Relaxed structures: LiRaAgAs2

In LiRaAgAs2, one As atom in 10 was replaced by S, Sb or Pb. All runs used one cell of 25 atoms, in which the atoms and the lattice relaxed.

LiRaAgAs2 (I-4m2), relaxed in PBEsol (our DFT code):
{"group": "I-4m2", "cell": {"a": 4.613, "c": 10.694}, "sites": [["Ag", "2b", 0, 0, 0.5], ["As", "4f", 0, 0.5, 0.1293], ["Li", "2a", 0, 0, 0], ["Ra", "2d", 0, 0.5, 0.75]]}

LiRaAgAs2 (I-4m2), relaxed in SOGGA11 (VASP):
{"group": "I-4m2", "cell": {"a": 4.632, "c": 10.876}, "sites": [["Ag", "2b", 0, 0, 0.5], ["As", "4f", 0, 0.5, 0.1295], ["Li", "2a", 0, 0, 0], ["Ra", "2d", 0, 0.5, 0.75]]}

LiRaAgAs2 (I-4m2), relaxed in HSE06 (our DFT code):
{"group": "I-4m2", "cell": {"a": 4.675, "c": 10.805}, "sites": [["Ag", "2b", 0, 0, 0.5], ["As", "4f", 0, 0.5, 0.1318], ["Li", "2a", 0, 0, 0], ["Ra", "2d", 0, 0.5, 0.75]]}

S substituting for As in LiRaAgAs2 (I-4m2), 1 in 10, relaxed in r2SCAN (our DFT code):
25
Lattice="2.3127 -6.891 -5.6017 -2.3127 6.891 -5.6017 6.9334 2.2955 -5.6017" pbc="T T T"
Ra 4.478 2.431 -13.981
As 6.944 0.068 -12.69
Ag 7.127 -2.289 -11.367
Li 4.591 -0.07 -11.328
Li 0 0 -11.192
Ag 2.316 2.24 -11.073
Li 4.605 4.591 -11.069
S 4.623 -2.298 -10.342
As -0.003 2.244 -9.65
As 4.669 2.252 -9.665
As 4.624 6.942 -9.65
Ra 6.784 -0.171 -8.44
Ra 2.455 -0.136 -8.379
Ra 2.31 4.593 -8.398
As -0.011 2.228 -7.088
As 4.693 2.273 -7.096
As -0.072 6.914 -7.096
As 4.623 -2.298 -6.665
Ag -0.194 4.584 -5.766
Li 2.343 2.366 -5.726
Ag 0 0 -5.56
Li 2.329 -2.296 -5.468
Ag 4.618 0.056 -5.471
As 2.264 0.044 -4.063
Ra 0.15 2.467 -2.838

S substituting for As in LiRaAgAs2 (I-4m2), 1 in 10, relaxed in PBEsol (our DFT code):
25
Lattice="2.2766 -6.7939 -5.5317 -2.2766 6.7939 -5.5317 6.8258 2.2633 -5.5317" pbc="T T T"
Ra 4.412 2.392 -13.804
As 6.827 0.066 -12.524
Ag 6.984 -2.256 -11.211
Li 4.515 -0.061 -11.175
Li 0 0 -11.051
Ag 2.276 2.209 -10.936
Li 4.552 4.53 -10.94
S 4.551 -2.265 -10.175
As -0.006 2.212 -9.552
As 4.593 2.226 -9.567
As 4.555 6.845 -9.552
Ra 6.691 -0.161 -8.329
Ra 2.414 -0.128 -8.272
Ra 2.275 4.529 -8.296
As -0.001 2.197 -6.993
As 4.623 2.243 -7
As -0.074 6.815 -7
As 4.551 -2.265 -6.604
Ag -0.158 4.52 -5.679
Li 2.31 2.324 -5.643
Ag 0 0 -5.494
Li 2.274 -2.267 -5.408
Ag 4.55 0.055 -5.404
As 2.233 0.038 -4.035
Ra 0.135 2.425 -2.798

S substituting for As in LiRaAgAs2 (I-4m2), 1 in 10, relaxed in SOGGA11 (VASP):
25
Lattice="2.2855 -6.8278 -5.6223 -2.2855 6.8278 -5.6223 6.848 2.2731 -5.6223" pbc="T T T"
Ra 4.43 2.405 -14.021
As 6.854 0.059 -12.734
Ag 7.005 -2.277 -11.392
Li 4.529 -0.091 -11.373
Li 0 0 -11.238
Ag 2.277 2.199 -11.109
Li 4.552 4.557 -11.11
S 4.567 -2.277 -10.375
As -0.015 2.221 -9.705
As 4.603 2.238 -9.72
As 4.577 6.88 -9.705
Ra 6.701 -0.163 -8.471
Ra 2.418 -0.131 -8.399
Ra 2.281 4.55 -8.427
As -0.006 2.214 -7.111
As 4.641 2.248 -7.119
As -0.078 6.853 -7.119
As 4.567 -2.277 -6.683
Li 2.319 2.364 -5.751
Ag -0.157 4.55 -5.769
Ag 0 0 -5.587
Li 2.296 -2.284 -5.487
Ag 4.571 0.074 -5.487
As 2.245 0.035 -4.098
Ra 0.147 2.436 -2.849

S substituting for As in LiRaAgAs2 (I-4m2), 1 in 10, relaxed in HSE06 (our DFT code):
25
Lattice="2.3099 -6.8817 -5.5959 -2.3099 6.8817 -5.5959 6.9222 2.2914 -5.5959" pbc="T T T"
Ra 4.471 2.427 -13.964
As 6.938 0.064 -12.689
Ag 7.108 -2.29 -11.358
Li 4.586 -0.082 -11.32
Li 0 0 -11.18
Ag 2.31 2.243 -11.057
Li 4.585 4.582 -11.055
S 4.616 -2.295 -10.333
As -0.007 2.24 -9.624
As 4.662 2.246 -9.638
As 4.619 6.934 -9.624
Ra 6.77 -0.174 -8.431
Ra 2.451 -0.135 -8.368
Ra 2.306 4.587 -8.389
As -0.016 2.227 -7.093
As 4.687 2.266 -7.104
As -0.075 6.907 -7.104
As 4.616 -2.295 -6.679
Ag -0.186 4.582 -5.762
Li 2.336 2.373 -5.724
Ag 0 0 -5.553
Li 2.338 -2.29 -5.459
Ag 4.613 0.048 -5.462
As 2.261 0.045 -4.042
Ra 0.152 2.466 -2.835

Sb substituting for As in LiRaAgAs2 (I-4m2), 1 in 10, relaxed in r2SCAN (our DFT code):
25
Lattice="2.3548 -7.0607 -5.453 -2.3548 7.0607 -5.453 7.0655 2.354 -5.453" pbc="T T T"
Ra 4.737 2.337 -13.621
As 7.075 0.001 -12.339
Ag 7.178 -2.357 -10.93
Li 0 0 -10.9
Li 4.714 0.134 -10.942
Ag 2.377 2.34 -10.9
Li 4.711 4.728 -10.895
Sb 4.71 -2.353 -9.54
As 0.033 2.342 -9.475
As 4.718 2.389 -9.476
As 4.678 7.072 -9.475
Ra 2.328 0.017 -8.168
Ra 7.082 0.027 -8.174
Ra 2.355 4.707 -8.153
As 4.709 2.344 -6.887
As -0.009 2.353 -6.886
As 0.001 7.07 -6.887
As 4.71 -2.353 -6.794
Li 2.352 2.22 -5.489
Ag -0.112 4.711 -5.477
Li 2.355 -2.374 -5.442
Ag 0 0 -5.447
Ag 4.689 0.014 -5.447
As 2.347 -0.035 -4.023
Ra -0.016 2.327 -2.721

Sb substituting for As in LiRaAgAs2 (I-4m2), 1 in 10, relaxed in PBEsol (our DFT code):
25
Lattice="2.3204 -6.9536 -5.3867 -2.3204 6.9536 -5.3867 6.9624 2.3182 -5.3867" pbc="T T T"
Ra 4.667 2.304 -13.457
As 6.969 0 -12.171
Ag 7.085 -2.321 -10.8
Li 0 0 -10.769
Li 4.644 0.145 -10.812
Ag 2.346 2.305 -10.767
Li 4.646 4.66 -10.764
Sb 4.641 -2.318 -9.445
As 0.039 2.307 -9.37
As 4.65 2.36 -9.371
As 4.603 6.965 -9.37
Ra 2.295 0.014 -8.07
Ra 6.976 0.025 -8.077
Ra 2.321 4.636 -8.05
As -0.006 2.318 -6.784
As 4.639 2.31 -6.785
As 0.003 6.962 -6.785
As 4.641 -2.318 -6.702
Li 2.317 -2.341 -5.377
Ag 0 0 -5.382
Ag 4.616 0.014 -5.38
Li 2.318 2.174 -5.425
Ag -0.122 4.639 -5.413
As 2.312 -0.042 -3.984
Ra -0.014 2.293 -2.69

Sb substituting for As in LiRaAgAs2 (I-4m2), 1 in 10, relaxed in SOGGA11 (VASP):
25
Lattice="2.3333 -6.9863 -5.4821 -2.3333 6.9863 -5.4821 6.9995 2.3286 -5.4821" pbc="T T T"
Ra 4.698 2.309 -13.693
As 7.006 0.002 -12.388
Ag 7.122 -2.332 -10.994
Li 0 0 -10.959
Li 4.666 0.132 -11.007
Ag 2.356 2.316 -10.959
Li 4.662 4.677 -10.947
Sb 4.666 -2.329 -9.602
As 0.038 2.318 -9.533
As 4.675 2.361 -9.539
As 4.628 6.997 -9.533
Ra 2.301 0.02 -8.21
Ra 7.02 0.029 -8.218
Ra 2.333 4.657 -8.199
As -0.007 2.327 -6.905
As 4.665 2.32 -6.911
As 0.002 6.995 -6.911
As 4.666 -2.329 -6.824
Li 2.338 -2.348 -5.465
Ag 0 0 -5.477
Ag 4.643 0.013 -5.477
Li 2.334 2.197 -5.525
Ag -0.122 4.661 -5.511
As 2.325 -0.032 -4.057
Ra -0.02 2.3 -2.736

Sb substituting for As in LiRaAgAs2 (I-4m2), 1 in 10, relaxed in HSE06 (our DFT code):
25
Lattice="2.352 -7.0497 -5.4441 -2.352 7.0497 -5.4441 7.0569 2.3501 -5.4441" pbc="T T T"
Ra 4.732 2.333 -13.6
As 7.066 0.001 -12.333
Ag 7.167 -2.354 -10.911
Li 0 0 -10.883
Li 4.708 0.129 -10.923
Ag 2.374 2.339 -10.882
Li 4.702 4.72 -10.877
Sb 4.704 -2.35 -9.512
As 0.033 2.339 -9.447
As 4.713 2.385 -9.448
As 4.672 7.061 -9.447
Ra 2.325 0.017 -8.156
Ra 7.074 0.027 -8.161
Ra 2.352 4.7 -8.136
As -0.01 2.349 -6.889
As 4.703 2.34 -6.889
As 0.002 7.059 -6.889
As 4.704 -2.35 -6.797
Li 2.349 2.221 -5.479
Ag -0.11 4.704 -5.467
Li 2.355 -2.37 -5.433
Ag 0 0 -5.44
Ag 4.683 0.012 -5.437
As 2.343 -0.035 -4.003
Ra -0.017 2.323 -2.717

Pb substituting for As in LiRaAgAs2 (I-4m2), 1 in 10, relaxed in r2SCAN (our DFT code):
25
Lattice="2.3622 -7.0605 -5.4674 -2.3622 7.0605 -5.4674 7.0839 2.3526 -5.4674" pbc="T T T"
Ra 4.738 2.348 -13.656
As 7.088 -0.01 -12.367
Ag 7.262 -2.367 -10.968
Li 4.724 0.195 -10.99
Li 0 0 -10.926
Ag 2.4 2.365 -10.91
Li 4.682 4.738 -10.907
Pb 4.723 -2.354 -9.669
As 0.052 2.333 -9.481
As 4.741 2.392 -9.482
As 4.67 7.08 -9.481
Ra 2.346 0.004 -8.189
Ra 7.09 0.014 -8.204
Ra 2.361 4.707 -8.145
As 4.714 2.336 -6.902
As -0.004 2.363 -6.9
As 0.008 7.077 -6.902
As 4.723 -2.354 -6.822
Ag 0 0 -5.471
Li 2.36 2.158 -5.523
Ag -0.178 4.72 -5.501
Li 2.402 -2.385 -5.439
Ag 4.684 -0.012 -5.443
As 2.343 -0.04 -4.015
Ra -0.006 2.338 -2.736

Pb substituting for As in LiRaAgAs2 (I-4m2), 1 in 10, relaxed in PBEsol (our DFT code):
25
Lattice="2.3293 -6.9508 -5.4014 -2.3293 6.9508 -5.4014 6.9852 2.316 -5.4014" pbc="T T T"
Ra 4.675 2.314 -13.494
As 6.983 -0.012 -12.193
Li 4.659 0.218 -10.865
Ag 7.19 -2.332 -10.842
Li 0 0 -10.797
Ag 2.374 2.328 -10.779
Li 4.622 4.669 -10.777
Pb 4.657 -2.317 -9.58
As 0.065 2.297 -9.373
As 4.676 2.365 -9.374
As 4.591 6.97 -9.373
Ra 2.31 0.002 -8.092
Ra 6.991 0.014 -8.108
Ra 2.328 4.633 -8.037
As 0.003 2.328 -6.792
As 4.642 2.299 -6.797
As 0.014 6.967 -6.797
As 4.657 -2.317 -6.743
Li 2.327 2.098 -5.463
Li 2.363 -2.353 -5.375
Ag 0 0 -5.403
Ag 4.611 -0.012 -5.378
Ag -0.204 4.648 -5.44
As 2.309 -0.049 -3.973
Ra -0.006 2.302 -2.707

Pb substituting for As in LiRaAgAs2 (I-4m2), 1 in 10, relaxed in SOGGA11 (VASP):
25
Lattice="2.3394 -6.9832 -5.4975 -2.3394 6.9832 -5.4975 7.0165 2.3272 -5.4975" pbc="T T T"
Ra 4.707 2.312 -13.727
As 7.01 -0.011 -12.415
Li 4.684 0.203 -11.053
Ag 7.202 -2.341 -11.03
Li 0 0 -10.986
Ag 2.377 2.336 -10.977
Li 4.645 4.678 -10.972
Pb 4.678 -2.328 -9.729
As 0.058 2.311 -9.542
As 4.694 2.362 -9.546
As 4.619 6.999 -9.542
Ra 2.309 0.016 -8.23
Ra 7.037 0.024 -8.244
Ra 2.339 4.655 -8.199
As 4.678 -2.328 -6.87
As 0.007 2.339 -6.918
As 4.658 2.313 -6.922
As 0.019 6.997 -6.922
Li 2.333 2.124 -5.555
Li 2.372 -2.351 -5.474
Ag 0 0 -5.497
Ag 4.64 -0.008 -5.479
Ag -0.186 4.668 -5.533
As 2.322 -0.035 -4.049
Ra -0.02 2.303 -2.746

Pb substituting for As in LiRaAgAs2 (I-4m2), 1 in 10, relaxed in HSE06 (our DFT code):
25
Lattice="2.3601 -7.0492 -5.4603 -2.3601 7.0492 -5.4603 7.0769 2.3486 -5.4603" pbc="T T T"
Ra 4.732 2.345 -13.639
As 7.082 -0.009 -12.365
Ag 7.256 -2.365 -10.955
Li 4.72 0.194 -10.978
Li 0 0 -10.913
Ag 2.398 2.367 -10.893
Li 4.671 4.73 -10.89
Pb 4.718 -2.35 -9.65
As 0.051 2.329 -9.455
As 4.737 2.388 -9.456
As 4.665 7.069 -9.455
Ra 2.345 0.004 -8.179
Ra 7.084 0.013 -8.193
Ra 2.358 4.699 -8.126
As 4.708 2.329 -6.908
As -0.005 2.358 -6.905
As 0.008 7.069 -6.908
As 4.718 -2.35 -6.826
Ag 0 0 -5.464
Li 2.357 2.154 -5.517
Ag -0.18 4.713 -5.495
Li 2.406 -2.382 -5.43
Ag 4.679 -0.019 -5.433
As 2.34 -0.039 -3.996
Ra -0.007 2.336 -2.733
